Relaxed surfaces of Y2Zr3Si4 (P41212)

Miller indices refer to the conventional cell with roughly a = 7.3 Å, c = 13.4 Å. A slab's termination, or an adsorbate's site, needn't be the most stable one. Unless it was free, the lattice is the bulk crystal's, which may come from another functional.

A (110) slab (32 Si, 16 Y and 24 Zr atoms), relaxed in r2SCAN:
72
Lattice="10.3798 0 0 0 13.492 0 0 0 25.6798" pbc="T T F"
Zr 8.532 10.143 7.824
Si 3.336 7.769 8.123
Si 7.098 5.694 8.168
Zr 4.493 5.223 8.508
Zr 5.918 8.202 8.538
Zr 0.712 8.378 8.548
Zr 9.734 5.072 8.561
Si 1.871 5.986 8.934
Si 8.56 7.604 8.87
Si 4.091 2.559 9.339
Si 6.415 10.922 9.272
Si 0.278 11.009 9.265
Si 9.938 2.497 9.435
Y 3.356 10.557 9.43
Zr 5.21 0.011 9.472
Y 1.808 0.602 9.528
Y 7.037 2.928 9.505
Y 8.597 13.018 9.612
Y 1.856 3.865 10.911
Zr 0.002 6.733 11.04
Si 9.139 4.215 11.11
Si 4.875 4.278 11.078
Y 6.981 6.257 11.104
Y 3.439 7.208 11.087
Si 5.526 9.197 11.063
Si 1.255 9.27 11.062
Y 8.553 9.62 11.056
Si 3.41 12.657 11.499
Si 6.957 0.835 11.564
Zr 4.451 1.709 12.017
Zr 0.783 11.838 11.993
Zr 5.93 11.77 11.998
Zr 9.599 1.645 12.056
Si 1.807 0.907 12.476
Si 8.573 12.548 12.514
Zr 3.354 10.13 12.807
Zr 7.026 3.384 12.872
Si 1.807 5.802 13.166
Si 8.573 7.653 13.204
Zr 0.781 8.391 13.623
Zr 4.45 5.024 13.682
Zr 9.597 5.092 13.687
Zr 5.929 8.455 13.663
Si 3.422 7.581 14.116
Si 6.97 5.911 14.181
Y 6.941 0.462 14.593
Si 4.853 2.451 14.616
Si 9.124 2.524 14.618
Y 1.827 2.874 14.624
Si 1.24 10.961 14.57
Si 5.505 11.024 14.602
Y 3.398 13.003 14.575
Zr 10.378 13.479 14.64
Y 8.523 10.611 14.768
Y 1.783 6.272 16.068
Zr 5.17 6.757 16.208
Y 8.572 7.348 16.151
Si 0.442 9.243 16.245
Y 3.342 9.674 16.175
Y 7.024 3.811 16.25
Si 6.289 9.305 16.341
Si 3.965 4.176 16.408
Si 10.102 4.263 16.415
Si 8.508 12.732 16.746
Si 1.82 0.858 16.809
Zr 4.461 1.456 17.142
Zr 9.668 1.632 17.132
Zr 0.645 11.818 17.119
Zr 5.887 11.969 17.172
Si 3.282 12.44 17.512
Si 7.044 1.023 17.557
Zr 1.848 3.397 17.856

A (001) slab (16 Si, 8 Y and 12 Zr atoms), relaxed in r2SCAN with the first 13 atoms held:
36
Lattice="7.3396 0 0 0 7.3396 0 0 0 28.2932" pbc="T T F"
Si 2.624 2.17 11.908
Si 6.946 5.176 11.866
Zr 4.73 3.696 12.719
Zr 1.06 7.314 12.7
Si 6.294 1.5 13.511
Si 3.276 5.833 13.553
Y 1.117 3.635 13.897
Zr 6.042 6.042 14.396
Y 3.635 1.117 14.895
Si 5.833 3.276 15.239
Si 1.5 6.294 15.281
Zr 7.314 1.06 16.092
Zr 3.696 4.73 16.073
Zr 1.015 1.411 7.832
Y 3.655 6.223 8.258
Si 1.631 3.974 8.43
Si 5.79 0.866 8.616
Zr 0.103 6.105 9.286
Zr 3.752 2.54 9.365
Si 2.114 0.403 10.119
Si 5.134 4.721 10.204
Y 7.274 2.585 10.517
Zr 2.379 4.958 11.017
Y 4.775 0.024 11.522
Si 2.192 2.606 16.926
Si 5.18 6.955 16.943
Y 0.061 4.808 17.259
Zr 4.986 2.389 17.759
Y 2.618 0.028 18.569
Si 0.425 2.166 18.569
Si 4.75 5.165 18.592
Zr 6.268 0.062 19.461
Zr 2.648 3.687 19.465
Si 0.89 5.642 20.067
Si 4.291 1.703 20.377
Y 6.288 3.705 20.537

A (101) slab (32 Si, 16 Y and 24 Zr atoms), relaxed in r2SCAN:
72
Lattice="7.3396 0 0 0 15.3592 0 0 0 28.08" pbc="T T F"
Si 5.912 3.698 7.767
Si 4.675 15.144 7.839
Y 7.178 1.154 8.04
Si 2.541 7.192 8.428
Zr 3.828 2.208 8.563
Y 1.138 4.671 8.622
Si 5.941 10.629 9.033
Zr 4.685 5.616 9.184
Y 7.277 8.134 9.331
Zr 6.225 13.345 9.273
Zr 1.262 11.21 9.506
Y 2.567 14.379 9.768
Zr 3.673 9.125 9.85
Si 5.162 0.405 10.124
Si 4.096 11.839 10.13
Si 1.518 2.125 10.185
Zr 6.034 3.046 10.535
Si 3.278 3.902 10.699
Si 6.942 5.693 10.917
Zr 2.384 6.522 11.185
Si 5.163 7.438 11.348
Si 0.422 13.019 11.483
Si 1.524 9.203 11.553
Zr 7.337 0.426 11.714
Y 6.223 10.514 11.936
Zr 4.96 13.69 12.095
Y 3.624 1.463 12.381
Zr 1.07 3.91 12.387
Zr 2.615 11.587 12.399
Si 2.179 14.334 12.729
Y 4.787 4.938 13.033
Zr 0.024 7.38 13.101
Si 6.292 2.489 13.375
Y 3.706 8.437 13.636
Si 1.049 9.839 13.947
Si 2.16 5.923 13.983
Si 5.83 0.123 14.097
Si 4.719 11.566 14.133
Y 0.036 12.968 14.444
Si 2.623 3.558 14.705
Y 1.117 1.108 15.047
Zr 3.694 14.025 14.979
Si 5.849 7.071 15.351
Zr 4.74 2.136 15.693
Y 7.294 4.583 15.699
Zr 6.285 9.819 15.681
Zr 1.291 7.715 15.985
Y 2.553 10.891 16.144
Zr 3.667 5.621 16.366
Si 5.193 12.203 16.527
Si 4.092 8.386 16.597
Si 1.493 13.967 16.732
Zr 6.054 14.884 16.895
Si 3.273 0.353 17.163
Si 6.948 2.144 17.381
Zr 2.364 3 17.545
Si 5.188 3.921 17.895
Si 0.426 9.566 17.95
Si 1.493 5.641 17.956
Zr 0.003 12.28 18.23
Y 6.236 7.027 18.312
Zr 4.932 10.196 18.574
Y 3.607 13.271 18.749
Zr 2.555 8.061 18.807
Zr 1.016 0.43 18.896
Si 2.271 10.776 19.047
Y 4.808 1.375 19.458
Zr 0.158 3.838 19.517
Si 6.211 14.214 19.652
Y 3.508 4.892 20.04
Si 1.005 6.261 20.241
Si 2.242 2.349 20.313

A (100) slab (32 Si, 16 Y and 24 Zr atoms), relaxed in r2SCAN:
72
Lattice="7.3396 0 0 0 13.492 0 0 0 30.7664" pbc="T T F"
Si 5.935 5.983 7.768
Y 1.157 7.258 8.131
Zr 4.729 8.339 8.176
Zr 3.813 5.086 9.135
Si 5.087 10.907 9.145
Y 7.212 3.767 9.186
Zr 2.438 10.122 9.3
Si 6.941 9.332 9.509
Si 4.628 2.57 9.674
Si 3.268 7.603 10.233
Si 1.058 0.843 10.283
Zr 6.044 6.763 10.472
Si 1.501 5.766 10.612
Zr 0.017 11.867 10.565
Y 3.754 13.074 10.55
Si 5.172 4.24 11.37
Zr 6.284 1.718 11.731
Y 2.525 2.906 11.707
Zr 1.073 8.421 11.668
Y 4.797 9.616 11.767
Si 2.154 10.96 12.027
Si 5.844 12.589 12.706
Zr 7.326 5.061 12.792
Y 3.624 6.251 12.857
Zr 1.319 13.486 12.992
Si 4.06 0.837 13.23
Si 6.308 7.641 13.23
Si 0.394 2.528 13.895
Si 2.618 9.213 13.874
Zr 4.968 3.373 14.108
Y 7.315 10.609 14.235
Zr 3.643 11.792 14.278
Si 2.169 4.266 14.375
Si 5.83 5.903 15.009
Y 6.218 0.489 15.399
Zr 2.61 1.68 15.363
Y 1.122 7.235 15.367
Zr 4.73 8.426 15.404
Si 1.51 12.649 15.758
Si 5.171 11.012 16.391
Y 0.024 3.863 16.531
Zr 3.697 5.046 16.489
Zr 2.371 10.119 16.659
Si 4.722 2.467 16.892
Si 6.946 9.274 16.872
Si 1.032 0.895 17.536
Si 3.28 7.583 17.537
Zr 6.021 6.74 17.774
Y 3.715 12.997 17.909
Zr 0.013 11.807 17.974
Si 1.496 5.843 18.061
Si 5.185 4.214 18.74
Y 2.543 2.87 18.999
Zr 1.055 8.464 19.035
Zr 6.267 1.675 19.098
Y 4.815 9.652 19.06
Si 2.168 10.986 19.397
Zr 7.323 5.121 20.202
Y 3.585 6.328 20.216
Si 5.839 12.512 20.155
Zr 1.296 0.017 20.294
Si 4.072 0.857 20.533
Si 6.282 7.589 20.484
Si 2.711 9.316 21.093
Si 0.398 2.586 21.258
Zr 4.902 3.376 21.466
Si 2.253 4.161 21.621
Y 0.128 10.513 21.58
Zr 3.527 11.832 21.631
Y 6.182 0.512 22.635
Zr 2.61 1.593 22.59
Si 1.404 12.729 22.999

A (221) slab (80 Si, 40 Y and 60 Zr atoms), relaxed in r2SCAN with the first 57 atoms held:
180
Lattice="10.3798 0 0 5.1899 27.4785 0 0 0 27.5183" pbc="T T F"
Zr 10.38 5.011 11.581
Si 13.77 24.709 11.627
Y 3.409 5.5 11.681
Zr 9.649 27.31 11.672
Zr 14.802 27.322 11.712
Si 3.938 14.412 11.815
Si 10.059 14.372 11.799
Y 7.02 14.755 11.853
Si 12.188 17.829 11.905
Zr 5.958 20.421 11.874
Zr 11.111 20.395 11.906
Si 6.99 26.448 11.961
Si 5.511 7.447 12.086
Si 11.631 7.49 12.086
Y 8.55 7.823 12.178
Si 8.572 19.485 12.224
Zr 7.026 1.352 12.746
Si 3.382 10.697 13.269
Y 13.74 22.359 13.315
Si 6.441 22.692 13.407
Si 10.701 22.735 13.407
Si 1.8 3.734 13.532
Zr 5.921 9.787 13.587
Zr 11.148 9.761 13.619
Si 6.998 12.353 13.588
Y 12.21 15.427 13.64
Si 4.869 15.81 13.694
Si 9.128 15.77 13.678
Zr 4.459 2.872 13.821
Zr 9.612 2.861 13.781
Y 8.599 24.683 13.812
Si 8.58 5.473 13.866
Zr 5.19 25.171 13.912
Zr 3.354 7.976 14.021
Y 6.971 17.769 14.041
Y 12.16 25.662 14.001
Zr 10.38 18.26 14.129
Si 8.58 10.48 14.175
Zr 4.459 13.081 14.22
Y 13.789 18.749 14.229
Si 4.869 0.142 14.347
Zr 9.612 13.092 14.26
Si 9.128 0.183 14.363
Y 1.83 0.526 14.401
Zr 11.148 6.191 14.422
Si 6.998 3.6 14.453
Zr 5.921 6.166 14.454
Si 12.18 12.219 14.51
Si 5.511 20.696 14.634
Si 11.631 20.739 14.634
Y 8.55 21.072 14.726
Si 3.382 5.256 14.772
Zr 7.026 14.601 15.295
Si 13.762 23.947 15.818
Y 8.55 8.13 15.863
Si 5.511 8.506 15.956
Si 11.631 8.463 15.955
Zr 1.829 2.213 7.806
Si 8.494 11.617 8.315
Y 8.56 23.385 8.326
Si 5.634 23.806 8.381
Si 11.53 23.754 8.375
Si 7.053 4.538 8.544
Zr 5.934 10.682 8.609
Zr 11.019 10.87 8.563
Si 9.953 16.714 8.629
Si 4 16.773 8.591
Si 12.197 13.294 8.67
Y 7.013 16.374 8.653
Zr 9.677 3.874 8.841
Zr 4.472 3.999 8.835
Y 13.791 25.556 8.788
Zr 10.343 26.154 8.832
Si 3.339 6.539 8.904
Zr 8.501 8.952 8.914
Y 12.144 18.695 9.034
Y 6.98 26.568 9.031
Si 10.097 1.131 9.107
Si 3.961 1.21 9.107
Si 3.35 11.517 9.09
Zr 9.688 14.019 9.122
Zr 5.194 19.185 9.053
Zr 4.407 14.13 9.221
Y 8.606 19.647 9.248
Y 7.031 1.553 9.331
Si 1.842 4.543 9.271
Zr 5.946 7.025 9.353
Zr 11.078 7.103 9.395
Si 6.99 13.213 9.356
Si 6.443 21.691 9.472
Si 10.695 21.691 9.484
Y 13.752 22.097 9.599
Si 8.544 6.227 9.695
Zr 12.217 15.587 10.116
Y 3.351 9.087 10.688
Si 10.665 9.468 10.825
Si 8.616 24.926 10.751
Si 6.443 9.407 10.85
Si 6.959 17.983 10.983
Si 12.169 26.594 11.007
Y 1.836 2.185 11.082
Zr 5.964 23.968 11.066
Zr 11.125 23.983 11.059
Si 9.131 2.517 11.15
Si 4.874 2.563 11.157
Y 8.586 11.422 11.293
Zr 5.191 11.92 11.323
Zr 4.432 17.101 11.275
Zr 9.662 17.12 11.282
Si 13.791 19.707 11.279
Y 6.962 4.527 11.54
Y 12.139 12.401 11.507
Zr 8.554 22.191 11.469
Si 12.183 16.976 16.065
Si 7.014 25.601 16.15
Y 7.015 1.21 16.178
Si 3.924 1.537 16.214
Zr 5.928 23.02 16.179
Zr 11.158 22.975 16.185
Si 10.066 1.559 16.255
Y 3.432 10.472 16.309
Zr 4.453 16.059 16.364
Zr 9.614 16.115 16.352
Si 8.575 18.73 16.4
Y 1.754 3.553 16.538
Zr 10.385 10.943 16.485
Y 6.98 11.438 16.505
Zr 13.744 21.222 16.586
Zr 5.189 4.028 16.716
Y 8.582 4.524 16.752
Si 8.61 23.716 16.774
Zr 9.626 26.331 16.774
Zr 14.858 26.301 16.767
Si 4.858 13.356 16.9
Si 9.126 13.437 16.896
Si 6.967 16.84 17.014
Zr 5.926 19.445 16.98
Zr 11.157 19.446 16.975
Y 12.217 13.723 17.09
Si 12.149 25.431 17.059
Si 6.445 6.546 17.188
Si 10.67 6.456 17.203
Y 3.354 6.858 17.347
Si 13.802 18.459 17.299
Zr 1.84 0.359 17.937
Si 8.565 9.747 18.367
Y 8.57 21.307 18.441
Zr 11.079 8.792 18.643
Si 5.503 21.717 18.583
Si 11.633 21.709 18.591
Si 6.992 2.736 18.685
Zr 5.959 8.932 18.678
Si 12.241 11.263 18.681
Y 7.025 14.41 18.684
Zr 4.41 1.817 18.813
Si 9.931 14.841 18.816
Y 13.796 23.766 18.797
Zr 9.691 1.927 18.927
Si 3.353 4.432 18.949
Si 4.069 14.734 18.851
Y 12.181 16.743 19.039
Zr 10.388 24.231 18.989
Y 6.961 24.732 19.019
Zr 8.496 6.995 19.127
Si 3.359 9.395 19.093
Zr 9.719 12.135 19.234
Zr 5.169 17.25 19.202
Y 8.595 17.838 19.23
Zr 4.468 11.958 19.253
Si 1.82 2.656 19.373
Zr 5.94 5.261 19.428
Si 15.145 26.71 19.418
Y 12.205 27.051 19.384
Zr 11.024 5.085 19.481
Si 7.075 11.428 19.485
Si 9.199 26.652 19.456
Si 8.498 4.329 19.727
Si 10.838 19.555 19.656
Si 6.337 19.657 19.668
Y 13.744 20.002 19.722

A (111) slab (48 Si, 24 Y and 36 Zr atoms), relaxed in r2SCAN with the first 49 atoms held:
108
Lattice="10.3798 0 0 5.1899 14.4558 0 0 0 30.4126" pbc="T T F"
Y 3.36 7.407 11.913
Zr 10.38 3.229 11.992
Si 6.441 7.719 12.062
Si 10.701 7.761 12.07
Y 3.409 3.692 12.176
Zr 12.215 13.877 12.494
Y 8.599 9.607 12.812
Si 5.511 5.538 12.918
Si 11.631 5.58 12.926
Zr 5.19 10.07 12.996
Y 8.55 5.892 13.075
Y 12.16 10.538 13.17
Si 1.8 1.628 13.687
Zr 4.459 0.729 13.819
Zr 9.612 0.724 13.779
Si 10.059 12.405 13.856
Si 14.318 12.441 13.879
Y 7.02 12.772 13.977
Si 8.58 3.281 14.322
Si 6.998 1.334 14.57
Si 3.382 8.529 14.656
Zr 11.148 7.546 14.835
Zr 5.921 7.576 14.808
Zr 3.354 5.718 14.916
Zr 5.921 3.859 15.024
Zr 11.148 3.89 14.996
Si 3.382 2.907 15.176
Si 6.998 10.102 15.261
Si 8.58 8.155 15.509
Y 12.21 13.119 15.855
Zr 4.459 10.707 16.012
Si 9.128 13.45 15.953
Si 4.869 13.487 15.976
Si 12.18 9.808 16.145
Zr 9.612 10.711 16.053
Y 1.781 0.898 16.662
Zr 5.19 1.365 16.835
Y 8.55 5.544 16.757
Si 5.511 5.898 16.914
Si 11.631 5.855 16.906
Y 8.599 1.829 17.02
Zr 7.026 12.014 17.338
Y 3.409 7.743 17.656
Si 6.441 3.717 17.769
Si 10.701 3.674 17.762
Zr 10.38 8.207 17.84
Y 3.36 4.028 17.919
Y 6.971 8.675 18.014
Si 12.18 14.221 18.531
Zr 1.85 1.165 7.807
Zr 10.269 11.856 8.352
Y 6.898 12.433 8.588
Si 7.037 3.292 8.923
Si 9.176 14.332 8.856
Si 15.303 14.429 8.962
Zr 4.464 2.695 9.109
Zr 9.678 2.662 9.1
Y 7.046 0.25 9.175
Si 3.344 5.207 9.642
Si 1.848 3.193 9.653
Si 8.533 10.336 9.731
Zr 11.097 9.42 10.034
Zr 8.544 7.578 10.06
Zr 5.931 9.345 10.072
Zr 5.947 5.618 10.152
Zr 11.091 5.701 10.215
Si 12.156 11.968 10.345
Si 8.541 4.787 10.357
Si 13.77 10.064 10.684
Y 1.849 0.562 11.024
Si 4.89 0.883 11.141
Si 9.13 0.895 11.132
Zr 14.757 12.601 11.121
Zr 9.607 12.572 11.151
Si 6.946 11.642 11.344
Y 6.958 2.776 11.869
Zr 14.843 13.267 18.648
Si 4.855 10.496 18.703
Si 9.129 10.578 18.704
Zr 9.612 13.312 18.652
Y 12.222 10.834 18.945
Si 3.37 1.417 19.144
Si 6.972 13.896 19.429
Si 8.572 6.683 19.477
Zr 8.532 3.842 19.742
Zr 11.093 5.68 19.742
Zr 0.72 1.989 19.817
Zr 5.935 2.017 19.822
Zr 5.936 5.718 19.782
Si 8.592 0.989 19.985
Si 12.233 8.15 20.092
Si 3.344 6.216 20.205
Y 7.029 11.217 20.646
Zr 4.44 8.742 20.796
Zr 9.723 8.871 20.763
Si 9.928 11.627 20.845
Si 14.453 11.502 20.871
Si 7.095 8.09 20.978
Y 12.163 13.452 21.394
Y 3.364 3.664 21.645
Zr 5.163 13.919 21.656
Y 3.4 0.062 21.78
Si 6.443 3.89 21.768
Si 10.636 3.915 21.765
Y 8.49 5.838 22.257
Si 5.607 1.714 22.508
Si 1.146 1.757 22.509
Y 8.539 2.061 22.628

A (112) slab (48 Si, 24 Y and 36 Zr atoms), relaxed in r2SCAN with the first 44 atoms held:
108
Lattice="10.3798 0 0 0 17.0227 0 0 0 28.8439" pbc="T T F"
Zr 0.768 6.245 11.922
Zr 5.921 6.208 11.94
Y 1.781 13.138 12.063
Zr 3.354 8.02 12.365
Zr 1.836 16.532 12.365
Y 1.781 2.903 12.667
Zr 0.768 9.795 12.808
Zr 5.921 9.832 12.791
Si 3.382 10.789 12.916
Zr 5.19 3.302 12.967
Y 8.599 3.693 13.276
Si 10.059 14.732 13.252
Si 3.938 14.761 13.284
Y 7.02 15.05 13.472
Si 8.58 10.188 13.628
Si 6.998 12.125 13.944
Zr 4.422 0.392 13.967
Zr 9.649 0.385 14.008
Si 6.99 1.285 14.137
Y 8.55 7.33 14.081
Si 1.252 7.586 14.312
Si 5.511 7.624 14.332
Si 0.321 5.251 14.512
Si 6.441 5.29 14.532
Si 1.8 11.591 14.707
Y 3.36 5.546 14.763
Zr 4.459 12.491 14.836
Si 1.808 0.751 14.9
Zr 9.612 12.484 14.876
Si 3.39 2.688 15.216
Y 1.83 14.848 15.372
Y 3.409 9.182 15.568
Si 9.128 15.138 15.56
Si 4.869 15.166 15.592
Si 8.572 2.087 15.928
Zr 0 9.574 15.877
Zr 5.958 3.08 16.036
Zr 0.731 3.043 16.053
Y 6.971 9.973 16.177
Zr 8.544 4.856 16.479
Zr 7.026 13.367 16.479
Y 6.971 16.761 16.781
Zr 5.958 6.631 16.922
Zr 0.731 6.668 16.904
Zr 10.292 15.78 7.821
Y 6.901 16.278 8.209
Zr 7.064 2.555 8.388
Si 8.509 13.993 8.736
Zr 0.628 13.028 8.86
Zr 5.968 12.95 8.868
Si 9.193 0.996 9.008
Si 4.936 1.043 9.143
Y 1.866 1.245 9.413
Y 3.296 6.764 9.38
Si 3.371 13.387 9.492
Si 1.813 15.331 9.755
Zr 9.651 3.605 10.041
Si 1.889 4.31 10.006
Y 3.359 10.523 10.025
Zr 4.504 3.553 10.064
Si 6.35 10.696 10.209
Si 0.442 10.816 10.315
Si 5.44 8.434 10.432
Si 1.285 8.497 10.434
Y 8.571 8.68 10.636
Si 7.051 3.909 10.748
Si 6.983 14.755 10.651
Zr 9.641 15.645 10.712
Zr 4.409 15.682 10.669
Y 7.046 1.009 11.286
Si 8.554 5.861 11.303
Y 8.566 12.3 11.365
Si 3.951 1.292 11.481
Si 10.086 1.3 11.488
Zr 5.192 12.769 11.748
Si 3.368 5.248 11.859
Si 8.573 7.653 17.003
Zr 0.023 0.118 17.091
Y 3.402 0.527 17.372
Si 4.886 11.575 17.358
Si 9.136 11.583 17.353
Si 3.371 7.061 17.549
Y 1.862 11.794 17.642
Si 1.872 8.916 17.994
Y 3.345 4.229 18.101
Zr 4.446 14.256 18.126
Zr 9.591 14.219 18.164
Si 1.787 15.118 18.197
Si 0.252 4.431 18.423
Si 6.453 4.405 18.414
Si 1.272 2.142 18.71
Si 5.431 2.181 18.709
Y 8.517 2.332 18.818
Si 7.089 8.598 18.835
Zr 4.456 9.301 18.85
Zr 9.74 9.358 18.84
Si 6.994 14.573 19.058
Si 8.551 16.526 19.295
Y 7.055 11.656 19.407
Y 8.486 6.098 19.451
Si 9.959 11.921 19.623
Si 4.121 11.938 19.812
Zr 5.851 16.861 19.943
Zr 0.736 16.862 20.005
Si 3.316 15.955 20.183
Zr 3.361 1.594 20.416
Y 1.803 13.508 20.588
Zr 5.101 14.126 21.036

A (302) slab (80 Si, 40 Y and 60 Zr atoms), relaxed in r2SCAN with the first 72 atoms held:
180
Lattice="7.3396 0 0 0 43.0556 0 0 0 28.1146" pbc="T T F"
Zr 7.314 1.884 12.176
Si 5.833 17.116 12.25
Zr 1.06 5.443 12.311
Si 2.624 20.624 12.345
Si 5.84 24.178 12.439
Zr 6.28 26.953 12.36
Si 0.394 42.194 12.354
Zr 0.026 8.948 12.483
Y 3.635 2.99 12.637
Y 2.553 28.081 12.704
Y 4.787 6.53 12.77
Y 3.705 10.093 12.837
Si 5.176 29.465 12.825
Si 1.5 31.233 12.772
Zr 6.042 32.152 12.837
Zr 4.968 42.916 12.837
Si 1.046 11.525 12.949
Si 4.716 13.26 12.866
Si 3.276 33.015 12.929
Si 6.946 34.825 12.886
Y 0.035 14.692 12.977
Y 1.117 18.255 13.045
Zr 1.298 24.925 12.978
Zr 2.372 35.689 12.978
Si 5.17 36.607 13.042
Si 1.506 38.375 12.99
Y 6.223 39.759 13.11
Y 7.305 21.795 13.178
Zr 3.696 15.836 13.332
Si 2.17 0.606 13.376
Si 6.294 4.16 13.469
Zr 4.73 19.342 13.503
Si 4.063 25.646 13.461
Zr 2.61 40.888 13.455
Si 2.164 7.669 13.565
Zr 3.644 22.901 13.639
Si 5.833 1.93 14.55
Zr 7.314 29.753 14.476
Si 2.624 5.438 14.645
Zr 1.06 33.312 14.611
Si 5.84 8.992 14.739
Zr 6.28 11.767 14.66
Si 0.394 27.008 14.654
Zr 0.026 36.818 14.783
Y 3.635 30.859 14.937
Y 2.553 12.895 15.004
Si 5.176 14.279 15.125
Si 1.5 16.047 15.072
Zr 6.042 16.966 15.137
Zr 4.968 27.73 15.137
Y 4.787 34.399 15.07
Y 3.705 37.963 15.137
Si 3.276 17.829 15.229
Si 6.946 19.639 15.186
Si 1.046 39.395 15.249
Si 4.716 41.129 15.166
Y 1.117 3.069 15.345
Zr 1.298 9.739 15.278
Zr 2.372 20.503 15.278
Si 5.17 21.421 15.342
Si 1.506 23.189 15.29
Y 0.035 42.561 15.277
Y 6.223 24.573 15.41
Y 7.305 6.609 15.478
Zr 3.696 0.65 15.632
Si 2.17 28.476 15.676
Zr 4.73 4.156 15.803
Si 4.063 10.46 15.761
Zr 2.61 25.702 15.755
Si 6.294 32.03 15.769
Zr 3.644 7.715 15.939
Si 2.164 35.538 15.865
Si 5.904 4.53 7.758
Si 2.537 8.104 7.889
Si 5.926 11.619 7.941
Zr 6.313 14.354 7.884
Y 2.513 15.434 8.209
Si 5.138 16.713 8.312
Si 4.671 0.667 8.415
Y 7.175 2.059 8.409
Zr 1.245 12.29 8.36
Y 1.134 5.626 8.455
Y 7.273 9.177 8.636
Zr 3.821 3.173 8.774
Si 4.082 12.977 8.804
Zr 4.679 6.642 8.869
Zr 3.673 10.232 9.005
Zr 7.265 17.145 9.902
Si 5.917 32.313 10.045
Si 0.424 14.359 10.068
Zr 0.989 20.669 10.092
Zr 6.219 42.153 10.094
Si 2.55 35.921 10.176
Si 5.932 39.427 10.248
Zr 0.102 24.065 10.302
Y 2.557 0.199 10.44
Si 1.505 3.34 10.394
Y 3.701 18.258 10.361
Si 5.161 1.62 10.577
Zr 6.03 4.3 10.591
Si 3.268 5.171 10.626
Si 6.941 6.978 10.564
Zr 4.975 15.056 10.566
Y 4.87 21.79 10.607
Y 3.683 25.359 10.615
Zr 2.38 7.841 10.707
Si 5.161 8.769 10.73
Si 1.524 10.568 10.677
Si 1.008 26.562 10.666
Si 4.633 28.456 10.679
Y 7.239 29.787 10.683
Zr 1.254 40.085 10.66
Y 6.225 11.922 10.837
Y 1.139 33.451 10.764
Y 7.275 37.002 10.93
Si 2.17 15.873 11.073
Zr 3.81 31.01 11.055
Zr 2.614 13.057 11.152
Zr 4.686 34.458 11.156
Si 4.085 40.79 11.167
Si 6.358 19.439 11.304
Si 2.188 22.823 11.327
Zr 3.663 38.058 11.299
Zr 7.335 14.597 16.813
Si 0.416 11.864 16.946
Si 5.829 29.753 16.92
Si 2.629 33.322 16.946
Zr 1.019 18.197 16.956
Si 5.845 36.883 17.014
Zr 6.302 39.64 16.975
Zr 0.143 21.645 17.061
Y 3.605 15.652 17.187
Y 2.552 40.751 17.282
Si 1.491 0.831 17.387
Zr 6.052 1.763 17.408
Y 4.81 19.201 17.358
Y 3.579 22.874 17.437
Si 0.981 24.192 17.434
Si 4.719 26.015 17.402
Si 5.191 42.109 17.444
Si 6.938 4.43 17.49
Zr 2.359 5.3 17.524
Si 1.492 7.98 17.537
Zr 4.925 12.569 17.454
Y 1.103 30.986 17.536
Si 3.271 2.622 17.55
Y 0.067 27.304 17.607
Zr 1.308 37.61 17.567
Si 5.176 6.261 17.721
Y 6.227 9.4 17.674
Y 7.303 34.475 17.689
Si 2.264 13.227 17.866
Si 6.219 16.733 17.937
Zr 2.549 10.502 18.021
Zr 3.67 28.432 17.977
Si 2.251 20.336 18.069
Zr 4.723 32.038 18.098
Si 4.123 38.349 18.055
Zr 3.688 35.583 18.227
Zr 0.006 42.424 19.11
Zr 1.01 2.958 19.247
Zr 0.151 6.427 19.342
Si 0.42 39.672 19.331
Y 3.593 0.427 19.486
Si 1.395 28.952 19.579
Y 4.805 3.974 19.66
Y 3.505 7.542 19.705
Si 1.001 8.931 19.7
Zr 6.084 29.855 19.725
Si 3.199 30.481 19.734
Si 6.925 32.423 19.762
Si 5.202 34.087 19.791
Si 1.513 35.875 19.784
Zr 4.921 40.381 19.76
Zr 2.291 33.206 19.883
Y 6.201 37.147 19.928
Si 6.206 1.493 20.226
Zr 2.661 38.305 20.231
Si 2.262 41.028 20.187
Si 2.236 5.069 20.358
